Relaxed structures: amorphous SiO2/HfO2 with an oxide layer of 75% Ta and 25% Te

Each slab has the added oxide between SiO2 below and HfO2 above. Learned potentials melted, quenched and relaxed it. DFT then relaxed only its middle, for up to 12 steps.

A slab (Hf24O115Si24Ta6Te2), relaxed in r2SCAN:
171
Lattice="10.5 0 0 0 10.5 0 0 0 30" pbc="T T F"
O 9.397 2.346 5.289
O 0.727 4.237 5.322
O 8.346 4.826 5.296
Si 9.644 3.925 5.691
O 1.41 1.772 5.758
O 10.32 10.194 5.779
O 6.551 6.678 5.902
O 3.377 3.662 5.966
Si 10.37 1.303 6.075
Si 1.814 3.294 6.169
O 2.364 9.515 6.284
Si 7.235 5.285 6.412
O 4.699 8.564 6.508
O 6.019 4.172 6.557
Si 0.819 9.331 6.734
O 4.219 6.012 6.827
Si 4.443 4.417 6.95
Si 5.361 7.169 6.894
O 0.429 7.787 7.063
O 9.6 4.135 7.277
Si 3.451 9.07 7.412
O 9.992 1.498 7.656
O 1.483 3.366 7.767
O 7.773 5.666 7.922
O 2.749 7.837 8.249
O 0.869 9.965 8.234
Si 0.24 4.218 8.396
Si 1.226 7.245 8.411
O 5.928 7.349 8.422
O 4.053 10.207 8.415
O 4.112 3.984 8.475
O 0.948 5.666 8.507
Si 10.428 0.563 8.909
Si 7.197 6.554 9.124
O 5.255 1.626 9.188
O 8.999 10.451 9.45
Si 4.564 2.993 9.645
Si 4.936 0.13 9.698
O 9.982 3.758 9.72
O 8.458 7.259 9.878
O 0.801 7.767 9.865
O 6.418 9.993 9.975
O 0.45 1.425 10.204
O 3.209 2.55 10.361
O 6.431 5.864 10.396
Si 7.804 0.198 10.523
O 7.519 1.795 10.781
O 5.552 3.527 10.79
O 3.767 6.037 10.842
Si 0.026 2.833 10.92
O 4.071 10.388 11.07
Te 5.25 7.146 11.271
Si 1.055 8.003 11.438
O 1.28 3.601 11.542
Si 8.794 7.04 11.485
O 1.653 9.516 11.566
Si 6.584 2.737 11.722
Si 2.696 2.916 11.833
O 9.23 5.507 11.842
O 8.304 10.106 11.949
O 10.023 7.954 12.001
O 9.562 2.881 12.23
O 1.918 6.881 12.199
Si 2.861 10.414 12.183
O 7.444 7.472 12.304
O 3.486 4.125 12.522
Si 3.192 5.821 12.495
O 2.541 1.474 12.563
O 7.295 3.911 12.57
Si 8.858 4.253 12.78
O 5.903 1.837 12.909
O 4.686 6.576 12.977
O 5.826 9.469 13.159
Te 7.572 9.231 13.506
O 3.035 9.71 13.656
O 2.698 5.629 14.137
O 9.127 4.526 14.365
O 7.865 0.654 14.545
Ta 6.139 1.778 14.781
O 4.953 3.262 15.108
O 4.86 0.577 15.155
Ta 3.623 4.598 15.403
Ta 3.681 9.587 15.455
O 5.089 5.905 15.62
O 5.276 8.582 15.829
O 2.086 3.414 15.854
O 7.475 2.736 16.008
Ta 8.665 4.268 16.23
O 2.909 7.926 16.239
Hf 8.675 0.929 16.477
O 10.103 2.522 16.566
O 7.574 5.573 16.754
O 2.946 0.008 16.863
Si 0.903 3.469 16.929
Ta 4.52 7.199 16.877
O 6.839 0.352 16.997
O 0 4.896 17.04
O 3.212 5.422 17.102
O 10.033 10.129 17.075
O 4.719 8.769 18.408
O 1.556 3.523 18.452
O 8.419 3.874 18.519
O 8.611 1.147 18.691
O 5.07 6.317 18.652
O 1.364 8.97 18.73
O 1.335 0.935 18.83
O 5.002 3.822 18.808
O 4.891 0.914 18.944
O 8.471 9.17 18.878
Hf 3.145 10.223 18.896
Hf 6.753 10.39 18.939
O 1.429 6.131 19.019
O 8.44 6.347 18.965
Ta 10.275 10.127 18.971
Hf 3.207 4.955 19.078
Hf 6.745 4.994 19.148
Hf 10.102 5.171 19.129
Hf 8.509 2.448 20.239
Hf 1.439 2.304 20.289
Hf 4.924 2.388 20.281
Hf 1.451 7.666 20.319
Hf 4.915 7.704 20.262
Hf 8.384 7.78 20.349
O 10.24 3.595 20.4
O 6.563 8.854 20.405
O 3.118 3.507 20.486
O 6.798 3.583 20.543
O 3.204 8.822 20.474
O 10.218 8.831 20.522
O 3.124 1.025 20.715
O 10.156 1.005 20.711
O 6.813 1.085 20.652
O 3.327 6.259 20.7
O 6.623 6.295 20.747
O 10.176 6.353 20.81
O 1.444 2.203 22.403
O 4.95 2.199 22.401
O 8.451 2.201 22.402
O 1.443 7.455 22.416
O 4.95 7.451 22.413
O 8.451 7.453 22.415
O 1.453 4.928 22.609
O 4.953 4.926 22.605
O 8.454 4.926 22.607
O 1.451 10.175 22.602
O 4.952 10.172 22.599
O 8.453 10.173 22.602
Hf 3.202 0.788 22.884
Hf 6.704 0.787 22.884
Hf 10.201 0.791 22.887
Hf 3.202 6.04 22.898
Hf 6.704 6.039 22.898
Hf 10.202 6.044 22.902
Hf 8.453 3.45 23.99
Hf 1.452 3.452 23.99
Hf 4.953 3.45 23.987
Hf 1.451 8.707 23.997
Hf 4.952 8.706 23.994
Hf 8.452 8.705 23.996
O 3.201 2.158 24.355
O 6.702 2.157 24.356
O 10.2 2.158 24.362
O 3.206 4.598 24.421
O 6.702 4.597 24.42
O 10.204 4.599 24.422
O 3.199 7.411 24.369
O 6.701 7.41 24.37
O 10.199 7.412 24.377
O 3.203 9.853 24.415
O 6.701 9.853 24.416
O 10.202 9.855 24.418

A slab (Hf24O115Si24Ta6Te2), relaxed in r2SCAN:
171
Lattice="10.5 0 0 0 10.5 0 0 0 30" pbc="T T F"
O 6.332 1.3 5.24
O 9.19 0.723 5.261
O 3.861 0.31 5.404
O 1.359 10.039 5.487
O 3.289 8.157 5.667
O 3.444 5.372 5.82
Si 7.74 1.018 6.015
Si 2.856 9.693 6.05
Si 10.483 0.13 6.132
Si 4.929 1.329 6.094
O 4.402 2.863 6.174
Si 3.821 6.833 6.447
O 5.456 6.79 6.464
O 7.414 4.981 6.733
O 1.947 3.514 6.819
Si 3.469 4.04 6.77
O 8.003 7.577 6.83
O 7.447 10.14 6.797
O 0.426 1.409 7.002
O 7.867 2.301 7.001
O 9.841 3.925 6.968
O 9.927 9.384 7.006
Si 6.879 6.454 7.158
Si 0.567 2.962 7.394
Si 8.284 3.799 7.429
Si 8.409 9.022 7.435
O 5.157 0.792 7.628
O 3.045 9.826 7.68
O 3.082 6.84 7.925
O 3.98 4.497 8.275
O 5.314 8.679 8.448
Si 4.472 10.071 8.453
O 6.716 6.516 8.777
O 0.556 2.949 9.012
O 8.104 3.951 9.021
O 8.279 9.181 9.027
Si 3.359 5.766 9.102
Si 6.679 8.164 9.257
O 1.935 5.513 9.844
O 4.167 10.278 10.037
O 4.408 6.162 10.288
O 2.717 1.799 10.368
Si 1.224 2.41 10.394
Si 7.928 3.403 10.514
O 8.511 1.9 10.575
O 0.413 1.085 10.848
O 6.58 8.531 10.814
O 6.448 3.318 11.092
Si 3.465 0.631 11.229
O 8.717 7.229 11.175
O 8.774 4.485 11.381
Si 1.558 5.244 11.411
Si 9.442 0.933 11.456
O 1.262 3.645 11.473
O 8.904 9.917 11.463
Si 7.996 8.612 11.629
Si 4.294 5.726 11.854
Si 9.191 5.905 11.971
O 0.283 5.998 12.025
O 4.593 1.344 12.125
O 4.334 4.164 12.144
O 2.734 6.001 12.277
O 2.614 10.279 12.37
O 5.443 6.517 12.727
Ta 5.56 2.823 12.765
O 9.573 1.457 12.978
O 7.592 8.512 13.182
O 6.989 1.652 13.275
O 8.566 6.057 13.478
O 6.723 4.246 13.691
Si 8.376 1.476 14.046
Si 2.358 10.165 14.001
Te 6.764 6.01 14.077
O 0.874 9.732 14.504
O 4.706 2.965 14.597
O 2.529 1.158 14.688
Si 7.536 9.137 14.679
O 8.262 0.061 14.831
O 3.325 9.139 14.845
O 5.982 9.156 15.016
O 8.674 2.572 15.174
Te 2.638 6.894 15.297
O 8.362 8.123 15.621
Ta 3.719 2.023 15.85
O 2.046 5.211 16.009
O 1.007 7.525 15.989
O 4.73 0.658 16.494
Ta 0.682 9.556 16.487
Hf 4.799 9.153 16.582
O 10.186 0.678 16.679
O 3.659 7.402 16.822
Ta 8.857 2.078 17.014
O 9.339 6.16 17.137
O 2.907 2.855 17.283
Hf 0.621 5.436 17.392
O 6.41 8.07 17.36
O 7.058 2.453 17.475
O 9.989 3.461 17.482
Ta 8.393 7.781 17.553
O 2.175 9.573 17.564
O 10.034 8.729 17.693
O 1.414 6.748 18.769
O 4.666 9.39 18.79
O 8.871 1.426 18.969
O 7.927 9.275 18.968
O 4.7 4.147 19.067
O 1.044 4.315 19.091
O 7.755 6.69 19.074
Hf 2.947 8.077 19.139
O 4.636 1.664 19.176
O 1.139 1.805 19.312
O 4.585 6.905 19.283
Hf 2.987 2.942 19.376
Hf 6.346 2.974 19.357
O 8.291 3.918 19.414
Hf 6.257 8.153 19.534
Ta 10.033 3.024 19.674
O 2.75 9.661 20.43
Hf 8.265 0.12 20.522
Hf 4.615 0.286 20.577
Hf 1.12 0.345 20.734
Hf 4.657 5.466 20.681
Hf 8.186 5.547 20.714
Hf 1.137 5.755 20.688
O 10.037 9.736 20.682
O 2.871 4.428 20.814
O 6.565 1.65 20.907
O 6.395 4.415 20.891
O 6.316 9.658 20.891
O 2.98 1.659 21.119
O 10.048 4.33 21.067
O 9.906 6.806 21.094
O 2.774 7.037 21.051
O 9.89 1.748 21.169
O 6.417 6.909 21.176
O 1.17 0.534 22.771
O 4.667 0.535 22.773
O 8.169 0.535 22.773
O 1.171 5.785 22.776
O 4.668 5.784 22.777
O 8.166 5.787 22.776
O 1.168 3.056 22.964
O 4.668 3.057 22.969
O 8.169 3.057 22.967
O 1.168 8.306 22.967
O 4.671 8.309 22.966
O 8.167 8.306 22.97
Hf 2.917 1.939 23.257
Hf 6.418 1.94 23.257
Hf 9.918 1.939 23.257
Hf 2.919 7.189 23.26
Hf 6.417 7.188 23.263
Hf 9.918 7.189 23.261
Hf 1.169 4.522 24.355
Hf 4.668 4.523 24.358
Hf 8.168 4.523 24.356
Hf 1.169 9.774 24.353
Hf 4.67 9.774 24.355
Hf 8.169 9.772 24.356
O 2.917 0.563 24.73
O 6.419 0.557 24.724
O 9.918 0.559 24.726
O 2.918 5.813 24.732
O 6.415 5.808 24.732
O 9.918 5.81 24.73
O 2.916 3.371 24.784
O 6.419 3.368 24.786
O 9.919 3.369 24.784
O 2.92 8.623 24.783
O 6.417 8.617 24.791
O 9.919 8.619 24.788

A slab (Hf24O115Si24Ta6Te2), relaxed in r2SCAN:
171
Lattice="10.5 0 0 0 10.5 0 0 0 30" pbc="T T F"
O 3.067 4.83 5.434
O 4.667 7.1 5.503
O 5.625 4.54 5.554
O 2.52 8.545 5.63
O 5.421 1.825 5.815
O 1.335 2.779 5.844
Si 4.436 5.567 5.948
O 4.965 9.688 5.947
O 0.708 10.421 5.887
O 0.04 7.7 5.964
O 9.241 5.176 6.075
Si 4.02 8.399 6.239
O 3.071 0.876 6.335
O 7.597 3.036 6.313
Si 1.106 8.886 6.347
Si 1.522 1.25 6.45
Si 5.995 3.208 6.419
Si 2.011 4.146 6.476
Si 4.64 0.647 6.581
Si 10.241 6.297 6.742
O 1.077 5.396 6.93
Si 8.636 4.002 7.044
O 4.352 5.691 7.569
O 9.753 3.099 7.785
O 2.792 3.655 7.83
O 5.402 3.393 7.943
O 3.855 8.33 7.868
O 1.115 1.322 7.995
O 1.316 8.785 7.973
O 5.012 0.699 8.165
O 7.817 4.798 8.2
O 9.558 6.74 8.162
Si 4.153 4.334 8.428
Si 10.461 2.067 8.803
Si 2.661 8.774 8.891
Si 8.626 5.834 9.13
Si 4.424 0.47 9.641
O 2.991 10.204 9.564
O 9.526 1.085 9.725
O 0.875 2.939 9.828
O 7.726 6.967 9.927
O 2.682 7.57 9.932
O 3.992 4.45 10.018
O 4.281 1.9 10.36
O 9.267 5.044 10.389
O 5.426 10.149 10.567
O 1.225 5.498 10.75
Si 3.964 3.247 11.116
Si 1.941 6.878 11.159
O 5.69 6.314 11.324
Si 9.614 0.762 11.354
Si 1.067 2.665 11.398
Si 7.09 7.141 11.41
Si 10.382 5.058 11.564
O 0.782 7.873 11.618
O 0.651 1.175 11.77
O 2.552 3.052 11.892
O 9.679 9.751 11.895
O 6.762 8.617 11.961
O 8.404 1.579 12.052
O 10.482 3.561 12.146
Si 5.665 9.787 12.13
O 4.903 3.791 12.312
O 3.056 6.501 12.262
O 7.966 6.517 12.623
Ta 4.657 5.664 12.738
Si 0.304 8.916 12.754
O 4.27 9.378 12.835
O 6.245 0.511 12.993
O 10.376 5.821 12.971
O 1.692 9.5 13.346
Si 7.516 1.427 13.437
O 9.929 8.272 13.957
Si 3.156 9.224 14.033
O 6.928 2.78 14.125
O 5.679 6.382 14.051
Ta 9.068 6.586 14.171
O 8.466 0.717 14.517
O 3.628 4.903 14.52
O 3.352 7.733 14.649
Te 3.155 3.096 14.792
O 1.317 3.499 14.953
O 8.699 4.815 15.063
O 3.303 10.291 15.256
O 7.961 7.228 15.614
O 0.079 6.181 15.715
O 0.593 0.352 15.832
Hf 4.561 6.638 15.751
Hf 7.26 3.525 15.943
Ta 10.434 4.285 16.01
O 9.248 2.761 16.078
O 5.548 8.358 16.183
Ta 9.39 0.737 16.251
O 1.479 8.205 16.346
O 5.925 5.035 16.361
O 3.494 3.14 16.593
O 8.699 9.498 16.562
O 6.838 1.843 16.944
Ta 7.217 8.335 16.943
Hf 2.217 10.014 16.936
Te 0.095 7.621 17.404
O 0.376 4.366 17.771
O 4.261 6.334 17.788
O 1.891 1.23 17.948
O 9.508 1.175 18.097
O 7.609 4.375 18.152
O 3.373 9.062 18.319
Ta 5.942 5.308 18.434
O 7.038 7.122 18.365
O 0.576 9.322 18.419
Hf 3.354 2.557 18.534
O 7.112 9.629 18.526
O 1.152 6.686 18.723
O 4.565 1.005 18.8
Hf 6.588 1.087 18.763
O 4.822 3.874 18.832
Hf 0.435 1.505 19.494
Hf 3.254 7.111 19.462
O 1.9 3.109 19.725
Hf 0.73 4.771 19.913
O 7.144 2.363 20.038
O 9.876 3.121 20.023
O 5.045 7.967 20.091
Hf 3.942 9.901 20.12
Hf 8.064 4.061 20.2
O 9.015 8.132 20.179
O 6.397 5.464 20.306
Hf 7.058 8.57 20.259
Hf 0.296 8.9 20.389
O 9.87 0.215 20.605
O 2.319 0.526 20.569
O 9.505 5.539 20.617
O 2.47 5.642 20.579
O 2.349 8.428 20.577
O 5.989 10.397 20.608
O 0.703 4.305 22.264
O 4.2 4.303 22.265
O 7.7 4.304 22.264
O 0.702 9.555 22.262
O 4.201 9.554 22.263
O 7.702 9.555 22.261
O 0.703 1.582 22.457
O 4.203 1.581 22.458
O 7.702 1.581 22.456
O 0.703 6.832 22.458
O 4.202 6.83 22.46
O 7.703 6.831 22.456
Hf 2.452 0.469 22.747
Hf 5.952 0.468 22.746
Hf 9.453 0.469 22.745
Hf 2.451 5.718 22.749
Hf 5.952 5.717 22.749
Hf 9.453 5.718 22.748
Hf 0.703 3.053 23.847
Hf 4.203 3.053 23.848
Hf 7.702 3.053 23.847
Hf 0.703 8.305 23.847
Hf 4.203 8.304 23.848
Hf 7.703 8.304 23.845
O 2.449 4.348 24.224
O 5.952 4.349 24.223
O 9.452 4.347 24.22
O 2.45 9.599 24.221
O 5.953 9.599 24.22
O 9.451 9.598 24.218
O 2.453 1.906 24.271
O 5.952 1.908 24.271
O 9.452 1.906 24.27
O 2.452 7.157 24.273
O 5.954 7.159 24.271
O 9.453 7.157 24.272

A slab (Hf24O115Si24Ta6Te2), relaxed in r2SCAN:
171
Lattice="10.5 0 0 0 10.5 0 0 0 30" pbc="T T F"
O 4.816 9.271 5.297
O 5.303 1.534 5.424
O 2.946 6.941 5.521
O 7.318 10.379 5.509
O 1.127 8.597 5.612
O 5.71 4.229 5.725
Si 5.718 0.02 5.871
O 1.994 0.681 5.941
O 5.503 6.865 6.005
Si 4.252 7.87 6.013
O 0.053 6.23 6.088
O 7.854 5.862 6.223
Si 1.434 7.113 6.206
O 9.991 10.393 6.215
Si 5.011 2.874 6.306
O 3.381 3.003 6.272
O 0.699 2.908 6.381
Si 1.025 9.971 6.44
Si 8.499 0.38 6.521
O 8.59 2.023 6.498
Si 6.28 5.552 6.512
Si 2.096 2.129 6.697
Si 9.253 5.872 7.056
Si 9.8 2.844 7.228
O 5.594 0.103 7.494
O 3.852 8.416 7.48
O 9.397 4.352 7.594
O 1.685 7.072 7.826
O 5.571 2.79 7.85
O 1.512 9.627 7.97
O 8.112 10.235 7.964
O 6.005 5.307 8.113
O 2.183 1.842 8.301
O 9.069 6.907 8.319
Si 2.499 8.381 8.362
O 10.091 1.973 8.565
Si 6.66 10.375 8.676
Si 5.738 3.947 8.989
O 6.771 8.749 9.085
Si 0.975 1.72 9.395
Si 8.197 7.91 9.42
O 9.439 8.884 9.794
O 6.609 0.894 9.894
O 4.4 3.912 9.886
O 2.875 8.25 9.913
O 7.011 3.793 9.999
O 0.831 0.296 10.157
O 1.214 2.847 10.52
Si 10.091 9.968 10.779
O 7.568 7.372 10.871
O 9.007 0.603 11.189
O 3.678 5.975 11.169
Si 7.403 0.764 11.331
Si 3.473 7.56 11.263
Si 4.197 4.475 11.399
Si 7.086 3.743 11.637
O 4.939 8.175 11.575
Si 6.555 8.265 11.853
O 6.867 9.871 11.925
O 7.132 2.165 12.087
Si 1.57 3.011 12.088
O 5.655 4.375 12.139
O 10.434 6.394 12.057
O 0.11 9.131 12.07
O 3.06 3.651 12.198
O 8.398 4.532 12.189
O 2.304 7.78 12.378
Si 0.688 7.714 12.656
O 1.602 1.525 12.764
O 0.437 3.925 12.767
Si 9.798 5.081 12.835
O 6.864 7.779 13.352
Te 1.408 0.277 14.194
O 0.411 7.788 14.237
O 9.574 5.481 14.393
O 10.351 1.042 14.852
O 5.929 5.795 14.934
Ta 6.442 7.858 15.212
O 2.665 1.107 15.277
O 6.438 9.905 15.391
O 6.177 2.503 15.584
Te 10.448 6.562 15.763
O 2.013 6.985 15.975
Ta 5.873 4.376 16.106
O 3.951 3.32 16.165
O 7.862 7.523 16.154
O 8.407 1.99 16.26
O 4.771 7.945 16.252
Ta 6.757 0.901 16.5
O 0.657 4.921 16.463
Ta 9.972 1.117 16.823
O 0.72 10.11 16.941
Ta 3.115 1.958 16.971
O 7.443 4.726 16.973
Ta 3.389 7.049 17.138
O 8.403 10.276 17.082
O 4.664 0.766 17.162
O 1.062 2.326 17.181
O 4.577 5.451 17.203
Hf 0.778 4.191 18.327
O 2.994 8.575 18.327
O 9.519 3.209 18.532
O 6.624 0.827 18.587
O 2.939 3.308 18.574
O 6.096 3.413 18.706
O 2.725 5.976 18.731
O 2.74 0.689 18.779
O 9.84 5.708 18.795
O 9.845 8.611 18.836
O 6.325 8.821 18.791
O 9.909 0.708 18.868
Hf 7.975 4.661 18.989
Hf 1.024 9.846 18.971
Hf 4.624 9.923 18.965
O 6.265 5.921 19.079
Hf 8.151 9.783 19.106
Hf 4.54 4.648 19.214
O 0.989 3.173 20.237
Hf 2.695 2.055 20.341
Hf 6.283 2.06 20.271
Hf 9.87 7.122 20.301
Hf 9.733 2.095 20.355
Hf 2.737 7.198 20.406
Hf 6.31 7.385 20.377
O 1.203 8.45 20.423
O 4.459 8.413 20.419
O 7.974 3.199 20.508
O 4.675 0.588 20.612
O 4.473 3.124 20.626
O 8.084 8.358 20.582
O 8.065 0.631 20.742
O 1.069 0.644 20.768
O 4.433 5.868 20.831
O 8.145 5.869 20.762
O 1.073 5.954 20.854
O 2.807 1.785 22.439
O 6.302 1.781 22.44
O 9.807 1.78 22.445
O 2.809 7.035 22.446
O 6.304 7.031 22.449
O 9.804 7.031 22.449
O 2.801 4.508 22.641
O 6.303 4.507 22.64
O 9.807 4.504 22.64
O 2.803 9.759 22.644
O 6.305 9.754 22.639
O 9.804 9.755 22.636
Hf 1.053 0.371 22.925
Hf 4.555 0.369 22.927
Hf 8.054 0.37 22.926
Hf 1.054 5.619 22.933
Hf 4.553 5.621 22.934
Hf 8.056 5.621 22.931
Hf 2.804 3.032 24.026
Hf 6.302 3.033 24.024
Hf 9.805 3.034 24.027
Hf 2.804 8.285 24.03
Hf 6.305 8.283 24.031
Hf 9.805 8.287 24.028
O 1.062 1.739 24.399
O 4.556 1.739 24.398
O 8.047 1.742 24.396
O 1.06 6.991 24.402
O 4.554 6.988 24.408
O 8.056 6.991 24.404
O 1.052 4.179 24.459
O 4.55 4.179 24.454
O 8.056 4.181 24.451
O 1.05 9.432 24.453
O 4.555 9.428 24.452
O 8.055 9.432 24.452

A slab (Hf24O115Si24Ta6Te2), relaxed in r2SCAN:
171
Lattice="10.5 0 0 0 10.5 0 0 0 30" pbc="T T F"
O 3.835 1.949 5.348
O 5.42 7.312 5.347
O 4.566 9.791 5.43
O 7.179 9.641 5.508
O 4.214 4.76 5.595
O 2.009 0.063 5.781
O 0.617 8.298 5.838
O 9.753 10.49 5.84
O 2.869 7.014 5.886
Si 5.799 8.831 5.913
Si 3.579 0.453 5.991
O 0.619 5.64 5.974
Si 4.319 6.324 6.09
O 7.817 1.751 6.197
Si 3.627 3.347 6.194
Si 8.202 0.136 6.32
Si 0.658 9.84 6.336
O 2.006 3.444 6.372
Si 1.352 7.005 6.434
O 9.778 3.491 6.482
Si 0.667 4.243 6.804
Si 8.435 2.931 7.182
O 5.976 8.555 7.506
O 3.978 0.544 7.569
O 4.425 3.103 7.59
O 7.401 4.099 7.705
O 4.625 6.351 7.693
O 0.725 9.852 7.945
O 8.092 10.269 7.915
O 1.272 7.04 8.068
O 9.267 6.102 8.231
Si 4.677 1.736 8.428
O 0.771 4.534 8.403
O 8.822 2.155 8.549
Si 5.634 7.336 8.519
Si 7.948 5.267 8.716
O 6.238 1.427 8.752
Si 0.268 5.99 8.878
Si 7.788 0.97 8.963
O 6.863 6.361 8.969
Si 1.038 9.873 9.525
O 4.951 8.032 9.767
O 2.602 10.157 9.761
O 3.976 1.848 9.895
O 0.277 0.716 9.969
O 8.219 4.589 10.143
O 8.263 0.883 10.547
O 0.078 5.736 10.483
O 0.695 8.585 10.516
Si 3.401 0.625 10.785
Si 9.776 1.466 10.962
O 10.056 3.064 10.972
Si 9.537 4.588 11.072
Si 4.552 8.563 11.227
O 4.637 10.192 11.323
O 3.052 8.118 11.537
O 2.425 1.143 11.971
Si 1.508 8.251 11.956
O 5.57 7.829 12.232
O 10.211 1.038 12.463
O 9.102 4.975 12.567
O 1.283 6.899 12.841
O 1.185 9.516 12.917
Si 1.229 0.638 12.984
O 6.515 5.52 13.132
Si 5.433 6.701 13.376
O 3.922 6.114 13.468
Si 7.918 4.893 13.686
Te 7.347 1.313 13.995
O 7.72 3.363 14.162
Ta 2.186 5.924 14.314
O 7.046 9.818 14.323
O 1.439 1.364 14.408
O 1.906 4.085 14.423
O 3.352 9.586 14.485
O 8.414 5.954 14.842
O 5.78 7.477 14.766
O 8.942 0.994 14.945
O 6.129 1.615 15.424
O 0.623 6.496 15.38
Si 6.463 8.797 15.416
Ta 1.518 2.753 15.82
O 4.948 4.101 15.752
O 9.996 9.022 15.753
Ta 9.467 7.167 15.861
O 3.081 6.099 15.975
O 10.347 3.442 16.172
Ta 3.591 9.902 16.18
O 7.609 8.231 16.445
O 5.426 9.529 16.424
Ta 9.539 0.178 16.576
O 3.021 1.16 16.801
Ta 6.046 2.973 16.823
Te 4.725 5.735 16.913
O 0.609 1.013 16.959
O 7.443 4.149 16.994
O 2.772 8.538 17.144
O 2.366 3.693 17.201
O 8.305 1.61 17.326
O 9.283 6.754 17.625
Hf 9.158 3.607 17.836
O 4.953 4.135 18.163
O 8.975 9.877 18.309
O 5.886 1.957 18.477
O 3.688 6.195 18.549
Hf 7.708 7.909 18.599
O 6.404 6.498 18.7
Hf 2.07 0.982 18.752
O 0.556 2.739 18.806
O 1.056 9.62 18.845
O 6.503 9.558 18.935
O 1.307 6.229 18.981
Hf 7.574 0.84 19.139
Hf 2.422 8.003 19.055
Hf 2.391 4.38 19.162
O 3.537 10.165 19.311
O 9.392 4.828 19.409
O 8.325 2.722 19.528
O 3.197 2.425 19.6
O 9.11 7.852 20.11
Hf 5.096 2.934 20.243
Hf 5.195 6.169 20.294
Hf 10.249 9.595 20.338
Hf 10.374 6.198 20.353
O 3.897 7.857 20.411
Hf 5.114 9.535 20.396
Hf 10.074 2.548 20.505
O 8.978 0.66 20.625
O 3.813 4.614 20.569
O 1.016 0.945 20.735
O 6.088 0.976 20.785
O 1.015 4.362 20.848
O 6.32 4.446 20.831
O 1.109 7.997 20.846
O 6.374 7.895 20.886
O 5.154 2.69 22.487
O 10.408 2.674 22.489
O 5.157 6.179 22.488
O 10.412 6.177 22.49
O 5.155 9.677 22.48
O 10.405 9.683 22.483
O 2.432 2.684 22.687
O 7.682 2.683 22.682
O 2.435 6.181 22.683
O 7.687 6.178 22.677
O 2.432 9.682 22.675
O 7.679 9.679 22.687
Hf 1.317 0.931 22.969
Hf 6.57 0.931 22.969
Hf 1.319 4.432 22.975
Hf 6.566 4.432 22.972
Hf 1.32 7.932 22.967
Hf 6.569 7.926 22.969
Hf 3.903 2.683 24.073
Hf 9.153 2.679 24.071
Hf 3.905 6.182 24.073
Hf 9.152 6.177 24.07
Hf 3.903 9.681 24.064
Hf 9.155 9.678 24.068
O 5.196 0.933 24.436
O 10.446 0.926 24.443
O 5.197 4.434 24.447
O 10.446 4.427 24.445
O 5.197 7.932 24.44
O 10.447 7.934 24.437
O 2.756 0.93 24.494
O 8.007 0.932 24.496
O 2.756 4.435 24.504
O 8.005 4.432 24.499
O 2.756 7.935 24.494
O 8.006 7.924 24.496
